Relaxed crystal structures

Li2ZrO3 (C2/c), relaxed in PBE:
{"group": "C2/c", "cell": {"a": 5.455, "b": 9.075, "c": 5.454, "beta": 112.75}, "sites": [["Zr", "4e", 0, 0.0906, 0.25], ["Li", "4e", 0, 0.4248, 0.25], ["Li", "4e", 0, 0.7403, 0.25], ["O", "4d", 0.25, 0.25, 0.5], ["O", "8f", 0.2709, 0.5754, 0.4839]]}

ZrO2 (C2/c), relaxed in PBE:
{"group": "C2/c", "cell": {"a": 15.242, "b": 5.816, "c": 5.452, "beta": 99}, "sites": [["Zr", "4e", 0, 0.1654, 0.25], ["Zr", "8f", 0.1622, 0.6668, 0.3151], ["O", "8f", 0.2386, 0.5944, 0.6677], ["O", "8f", 0.0915, 0.6175, 0.9543], ["O", "8f", 0.0724, 0.1156, 0.9546]]}

ZrO2 (P21/m), relaxed in PBE:
{"group": "P2_1/m", "cell": {"a": 5.487, "b": 3.515, "c": 3.873, "beta": 104.14}, "sites": [["Zr", "2e", 0.2311, 0.75, 0.3333], ["O", "2e", 0.0669, 0.75, 0.7658], ["O", "2e", 0.583, 0.75, 0.7304]]}
